Relaxed surfaces of ScZr4N4 (I4/m)

Miller indices refer to the conventional cell with roughly a = 7.3 Å, c = 4.6 Å. A slab's termination, or an adsorbate's site, needn't be the most stable one. Unless it was free, the lattice is the bulk crystal's, which may come from another functional.

A (411) slab (28 N, 7 Sc and 28 Zr atoms), relaxed in r2SCAN:
63
Lattice="8.5681 0 0 -0.5807 8.5631 0 0 0 26.0783" pbc="T T F"
Zr 1.221 5.292 7.653
N 2.344 7.041 7.706
Zr 4.103 0.271 7.961
N 5.376 2.331 8.035
Sc 6.724 4.116 8.15
N 7.921 6.124 8.224
N 2.447 1.386 8.614
Zr 0.624 8.06 8.592
Zr 3.621 3.198 8.781
Zr 6.335 7.248 9.225
N 7.98 0.559 9.315
Zr 0.649 2.4 9.468
N 1.866 4.486 9.53
Sc 3.138 6.37 9.706
N 4.333 8.261 9.831
Zr 6.15 1.674 9.9
N 7.34 3.575 10.185
Zr -0.034 5.44 10.397
Zr 3.148 0.908 10.829
N 4.297 2.777 10.887
Zr 5.523 4.627 11.164
N 6.744 6.632 11.253
Sc -0.559 8.559 11.453
N 1.217 1.943 11.562
Zr 2.436 3.949 11.596
N 3.707 5.798 11.867
Zr 4.854 7.663 11.992
Zr 8.03 3.096 12.416
N 0.631 4.952 12.557
Zr 1.875 6.834 12.803
N 3.687 0.277 12.901
Sc 4.909 2.193 13.039
N 6.13 4.109 13.177
Zr 7.361 6.115 13.275
N 0.037 7.997 13.521
Zr 1.787 1.29 13.663
Zr 4.382 5.286 14.087
N 5.53 7.151 14.212
Zr 7.381 0.437 14.482
N 0.033 2.443 14.516
Sc 1.228 4.39 14.625
N 2.493 6.317 14.825
Zr 3.714 8.322 14.915
N 5.521 1.609 15.192
Zr 6.669 3.478 15.25
Zr 0.702 7.509 15.681
N 2.477 0.811 15.893
Zr 3.667 2.712 16.178
N 4.903 4.688 16.247
Sc 6.099 6.579 16.372
N 7.37 8.463 16.549
Zr 0.6 1.986 16.61
N 1.837 3.827 16.763
Zr 2.901 5.701 16.853
Zr 6.196 1.188 17.297
N 7.371 3 17.464
Zr 0.045 4.889 17.486
Sc 3.093 0.27 17.928
N 1.316 6.825 17.855
N 4.441 2.054 18.043
Zr 5.714 4.115 18.118
N 6.892 5.908 18.372
Zr 8.016 7.657 18.426

A (120) slab (28 N, 7 Sc and 28 Zr atoms), relaxed in r2SCAN with the first 36 atoms held:
63
Lattice="4.5721 0 0 0 16.2419 0 0 0 26.386" pbc="T T F"
Zr 2.286 1.669 10.648
N 0 4.88 10.748
N 0 8.113 10.75
Zr 2.286 14.509 10.712
N 0 1.617 10.765
Zr 2.286 8.23 10.801
Sc 2.286 11.369 10.757
N 0 14.626 10.764
Zr 2.286 4.828 10.865
Zr 0 3.14 12.336
Zr 0 6.541 12.272
Sc 0 0 12.381
N 2.286 3.257 12.388
N 2.286 6.49 12.389
N 2.286 9.752 12.373
N 2.286 12.985 12.374
Zr 0 13.102 12.425
Zr 0 9.701 12.49
Zr 2.286 11.414 13.896
N 0 1.616 13.998
Zr 2.286 1.733 14.05
Sc 2.286 4.873 14.005
Zr 2.286 8.012 13.961
N 0 8.129 14.012
N 0 11.362 14.013
N 0 14.625 13.997
Zr 2.286 14.573 14.114
Zr 0 0.044 15.521
N 2.286 3.256 15.621
N 2.286 6.488 15.622
Sc 0 9.745 15.629
Zr 0 12.885 15.585
N 2.286 13.002 15.637
N 2.286 16.235 15.638
Zr 0 3.204 15.738
Zr 0 6.605 15.674
N 0 11.227 7.627
N 0 14.775 7.574
Zr 2.286 11.274 7.735
Zr 2.286 14.746 7.686
Zr 0 13.039 8.929
N 2.286 12.976 9.046
Zr 0 9.674 9.121
N 2.286 16.196 9.127
Sc 0 6.53 9.24
N 2.286 9.809 9.152
Zr 0 3.297 9.31
N 2.286 3.306 9.251
Zr 0 16.161 9.28
Zr 2.286 1.637 17.098
Sc 2.286 14.61 17.142
Zr 2.286 4.887 17.215
N 0 11.324 17.23
N 0 1.567 17.28
N 0 8.14 17.343
Zr 2.286 11.439 17.256
N 0 4.857 17.351
Zr 2.286 8.091 17.427
Zr 0 9.866 18.647
Sc 0 3.002 18.724
Zr 0 6.428 18.735
N 2.286 6.432 18.808
N 2.286 9.9 18.755

A (310) slab with C added as an adsorbate (1 C, 32 N, 8 Sc and 32 Zr atoms), relaxed in RPBE with the first 36 atoms held:
73
Lattice="9.2098 0 0 2.3025 11.5798 0 0 0 22.1785" pbc="T T F"
N 4.605 4.626 6.29
N 9.21 4.626 6.29
N 2.302 6.963 6.325
N 6.907 6.963 6.325
N 4.605 9.267 6.308
N 9.21 9.267 6.308
N 2.302 11.578 6.304
N 6.907 11.578 6.304
Sc 4.605 2.281 6.417
Sc 9.21 2.281 6.417
Zr 2.302 4.788 6.43
Zr 6.907 4.788 6.43
Zr 2.302 9.258 6.414
Zr 6.907 9.258 6.414
Zr 4.605 7.018 6.52
Zr 9.21 7.018 6.52
Zr 4.605 11.415 6.516
Zr 9.21 11.415 6.516
N 4.605 2.313 8.619
N 9.21 2.313 8.619
N 2.302 4.635 8.644
Zr 4.605 4.595 8.563
N 6.907 4.635 8.644
Zr 9.21 4.595 8.563
Zr 4.605 0.076 8.684
Zr 9.21 0.076 8.684
Zr 2.302 6.856 8.743
Zr 6.907 6.856 8.743
N 4.605 6.956 8.663
N 9.21 6.956 8.663
Sc 4.605 9.253 8.739
Sc 9.21 9.253 8.739
N 4.605 11.577 8.67
N 9.21 11.577 8.67
Zr 2.302 2.36 8.783
Zr 6.907 2.36 8.783
Sc 2.309 4.639 10.946
Sc 6.901 4.652 10.938
Zr 4.6 7.034 10.929
Zr 9.215 7.034 10.938
Zr 9.21 11.537 10.889
Zr 4.615 2.24 10.983
Zr 9.199 2.242 10.983
N 2.303 2.314 11.014
N 6.906 2.319 11.024
N 2.307 6.942 11.025
N 6.901 6.942 11.026
N 4.605 9.27 11.034
N 9.21 9.266 11.044
Zr 4.604 11.551 10.971
N 4.606 0.003 11.054
N 9.208 0.004 11.055
Zr 2.292 9.293 11.104
Zr 6.917 9.292 11.102
Zr 2.302 2.36 13.165
Zr 6.905 2.497 13.169
Zr 2.329 6.892 13.167
Zr 6.881 6.887 13.164
Zr 4.606 9.248 13.226
Sc 0.087 0.029 13.283
C 2.302 0.006 13.333
Sc 4.516 0.028 13.283
Zr 4.572 4.641 13.273
N 6.903 4.631 13.344
Zr 9.241 4.636 13.257
Zr 9.209 9.091 13.25
N 4.632 2.334 13.353
N 9.186 2.342 13.351
N 2.307 4.638 13.372
N 4.601 6.922 13.379
N 9.211 6.931 13.361
N 2.273 9.264 13.364
N 6.934 9.257 13.36

A (310) slab with O added as an adsorbate (32 N, 1 O, 8 Sc and 32 Zr atoms), relaxed in RPBE with the first 36 atoms held:
73
Lattice="9.2098 0 0 2.3025 11.5798 0 0 0 22.1785" pbc="T T F"
N 4.605 4.626 6.29
N 9.21 4.626 6.29
N 2.302 6.963 6.325
N 6.907 6.963 6.325
N 4.605 9.267 6.308
N 9.21 9.267 6.308
N 2.302 11.578 6.304
N 6.907 11.578 6.304
Sc 4.605 2.281 6.417
Sc 9.21 2.281 6.417
Zr 2.302 4.788 6.43
Zr 6.907 4.788 6.43
Zr 2.302 9.258 6.414
Zr 6.907 9.258 6.414
Zr 4.605 7.018 6.52
Zr 9.21 7.018 6.52
Zr 4.605 11.415 6.516
Zr 9.21 11.415 6.516
N 4.605 2.313 8.619
N 9.21 2.313 8.619
N 2.302 4.635 8.644
Zr 4.605 4.595 8.563
N 6.907 4.635 8.644
Zr 9.21 4.595 8.563
Zr 4.605 0.076 8.684
Zr 9.21 0.076 8.684
Zr 2.302 6.856 8.743
Zr 6.907 6.856 8.743
N 4.605 6.956 8.663
N 9.21 6.956 8.663
Sc 4.605 9.253 8.739
Sc 9.21 9.253 8.739
N 4.605 11.577 8.67
N 9.21 11.577 8.67
Zr 2.302 2.36 8.783
Zr 6.907 2.36 8.783
Sc 2.3 4.642 10.943
Sc 6.91 4.648 10.938
Zr 4.604 7.04 10.938
Zr 9.211 7.029 10.929
Zr 4.605 11.538 10.891
Zr 9.21 11.542 10.898
Zr 4.589 2.248 10.982
Zr 9.225 2.247 10.983
N 2.302 2.315 11.013
N 6.908 2.311 11.013
N 2.303 6.936 11.015
N 6.907 6.935 11.014
N 4.606 9.264 11.036
N 9.21 9.27 11.028
N 4.62 0.001 11.062
N 9.195 0.001 11.062
Zr 2.312 9.287 11.104
Zr 6.898 9.284 11.106
Zr 6.909 2.461 13.144
Sc 4.696 0.032 13.233
Sc 9.118 0.032 13.234
Zr 2.301 2.468 13.167
Zr 2.303 6.883 13.158
Zr 6.907 6.88 13.158
Zr 4.605 9.116 13.246
Zr 9.21 9.124 13.215
O 6.907 0.014 13.293
Zr 4.604 4.628 13.252
Zr 9.211 4.641 13.258
N 4.613 2.316 13.374
N 9.202 2.314 13.373
N 2.301 4.626 13.366
N 6.909 4.623 13.358
N 4.607 6.936 13.37
N 9.208 6.939 13.383
N 2.3 9.278 13.379
N 6.911 9.277 13.38

A (001) slab with C added as an adsorbate (1 C, 16 N, 4 Sc and 16 Zr atoms), relaxed in RPBE with the first 18 atoms held:
37
Lattice="7.3237 0 0 0 7.3237 0 0 0 21.9074" pbc="T T F"
N 5.122 0.742 6.21
N 0.742 2.201 6.21
N 6.582 5.122 6.21
N 2.201 6.582 6.21
Sc 0 0 6.309
Zr 2.818 1.351 6.361
Zr 5.972 2.818 6.361
Zr 1.351 4.506 6.361
Zr 4.506 5.972 6.361
N 2.935 1.471 8.521
N 5.852 2.935 8.521
Sc 3.662 3.662 8.547
N 1.471 4.388 8.521
N 4.388 5.852 8.521
Zr 5.058 0.791 8.587
Zr 0.791 2.265 8.587
Zr 6.533 5.058 8.587
Zr 2.265 6.533 8.587
Zr 2.876 1.399 10.818
Zr 5.925 2.876 10.818
Zr 1.399 4.448 10.818
Zr 4.448 5.925 10.818
Sc 0 0 10.896
N 5.13 0.732 10.908
N 0.732 2.193 10.908
N 6.591 5.13 10.908
N 2.193 6.591 10.908
Zr 5.13 0.772 13.057
Zr 0.772 2.193 13.057
Zr 6.551 5.13 13.057
Zr 2.193 6.551 13.057
C 0 0 13.211
N 2.93 1.486 13.179
N 5.838 2.93 13.179
Sc 3.662 3.662 13.153
N 1.486 4.394 13.179
N 4.394 5.837 13.179

A (001) slab with O added as an adsorbate (16 N, 1 O, 4 Sc and 16 Zr atoms), relaxed in RPBE with the first 18 atoms held:
37
Lattice="7.3237 0 0 0 7.3237 0 0 0 21.9074" pbc="T T F"
N 5.122 0.742 6.21
N 0.742 2.201 6.21
N 6.582 5.122 6.21
N 2.201 6.582 6.21
Sc 0 0 6.309
Zr 2.818 1.351 6.361
Zr 5.972 2.818 6.361
Zr 1.351 4.506 6.361
Zr 4.506 5.972 6.361
N 2.935 1.471 8.521
N 5.852 2.935 8.521
Sc 3.662 3.662 8.547
N 1.471 4.388 8.521
N 4.388 5.852 8.521
Zr 5.058 0.791 8.587
Zr 0.791 2.265 8.587
Zr 6.533 5.058 8.587
Zr 2.265 6.533 8.587
Zr 2.888 1.41 10.817
Zr 5.914 2.895 10.817
Zr 1.404 4.437 10.817
Zr 4.43 5.92 10.817
Sc 7.321 0.004 10.919
N 5.147 0.727 10.883
N 0.721 2.177 10.883
N 6.597 5.155 10.883
N 2.17 6.604 10.883
Zr 5.03 0.837 13.021
Zr 0.827 2.295 13.021
Zr 6.489 5.039 13.022
Zr 2.286 6.499 13.021
O 7.319 0.009 13.137
Sc 3.655 3.667 13.093
N 2.917 1.462 13.21
N 5.862 2.928 13.209
N 1.454 4.407 13.209
N 4.397 5.872 13.209

A (310) slab with C added as an adsorbate (1 C, 32 N, 8 Sc and 32 Zr atoms), relaxed in r2SCAN with the first 36 atoms held:
73
Lattice="9.1443 0 0 2.2861 11.4854 0 0 0 22.1085" pbc="T T F"
N 0 -0.001 6.305
N 4.572 -0.001 6.305
N 4.572 4.585 6.301
N 9.144 4.585 6.301
N 2.286 6.904 6.326
N 6.858 6.904 6.326
N 4.572 9.191 6.308
N 9.144 9.191 6.308
Sc 4.572 2.264 6.404
Sc 9.144 2.264 6.404
Zr 2.286 4.739 6.414
Zr 6.858 4.739 6.414
Zr 2.286 9.187 6.392
Zr 6.858 9.187 6.392
Zr 4.572 6.959 6.503
Zr 9.144 6.959 6.503
Zr 4.572 11.329 6.498
Zr 9.144 11.329 6.498
N 2.286 0.001 8.639
N 6.858 0.001 8.639
N 4.572 2.292 8.588
N 9.144 2.292 8.588
N 2.286 4.596 8.608
Zr 4.572 4.56 8.55
N 6.858 4.596 8.608
Zr 9.144 4.56 8.55
N 4.572 6.899 8.625
N 9.144 6.899 8.625
Zr 4.572 0.064 8.66
Zr 9.144 0.064 8.66
Zr 2.286 6.806 8.719
Zr 6.858 6.806 8.719
Sc 4.572 9.178 8.713
Sc 9.144 9.178 8.713
Zr 2.286 2.34 8.757
Zr 6.858 2.34 8.757
Zr 9.145 11.445 10.844
Zr 4.583 2.232 10.935
Zr 9.133 2.235 10.935
Sc 2.293 4.603 10.9
Sc 6.852 4.615 10.892
Zr 4.568 6.968 10.882
Zr 9.149 6.971 10.891
Zr 4.572 11.458 10.923
N 4.573 0.007 11.015
N 9.143 0.007 11.016
N 2.287 2.294 10.977
N 6.856 2.299 10.988
N 2.291 6.885 10.993
N 6.852 6.886 10.994
Zr 2.278 9.216 11.043
N 4.572 9.196 11.001
Zr 6.866 9.215 11.041
N 9.145 9.192 11.007
Zr 2.284 2.341 13.111
Zr 6.857 2.468 13.118
Zr 2.308 6.839 13.113
Zr 6.836 6.834 13.111
Sc 0.082 0.029 13.222
Sc 4.49 0.028 13.222
Zr 4.541 4.605 13.229
Zr 9.173 4.598 13.207
Zr 9.143 9.033 13.191
Zr 4.575 9.175 13.172
C 2.286 0.007 13.264
N 4.598 2.316 13.276
N 9.122 2.322 13.278
N 2.292 4.603 13.301
N 6.854 4.592 13.274
N 4.569 6.867 13.308
N 9.146 6.881 13.289
N 2.259 9.191 13.282
N 6.882 9.185 13.278

A (001) slab with C added as an adsorbate (1 C, 16 N, 4 Sc and 16 Zr atoms), relaxed in r2SCAN with the first 18 atoms held:
37
Lattice="7.264 0 0 0 7.264 0 0 0 21.8582" pbc="T T F"
N 5.083 0.732 6.221
N 0.732 2.181 6.221
N 6.532 5.083 6.221
N 2.181 6.532 6.221
Sc 0 0 6.305
Zr 2.799 1.347 6.352
Zr 5.917 2.799 6.352
Zr 1.347 4.465 6.352
Zr 4.465 5.917 6.352
N 2.913 1.461 8.499
N 5.803 2.913 8.499
Sc 3.632 3.632 8.536
N 1.461 4.351 8.499
N 4.351 5.803 8.499
Zr 5.022 0.781 8.572
Zr 0.781 2.242 8.572
Zr 6.483 5.022 8.572
Zr 2.242 6.483 8.572
Zr 2.858 1.394 10.781
Zr 5.87 2.859 10.781
Zr 1.394 4.405 10.781
Zr 4.405 5.87 10.781
Sc 0 0 10.856
N 5.09 0.725 10.888
N 0.725 2.174 10.888
N 6.539 5.09 10.888
N 2.174 6.539 10.888
Zr 5.087 0.766 13.017
Zr 0.765 2.177 13.017
Zr 6.498 5.087 13.017
Zr 2.176 6.499 13.017
N 2.906 1.477 13.12
N 5.786 2.907 13.12
Sc 3.632 3.632 13.119
N 1.477 4.358 13.12
N 4.356 5.787 13.12
C 0 0.001 13.16
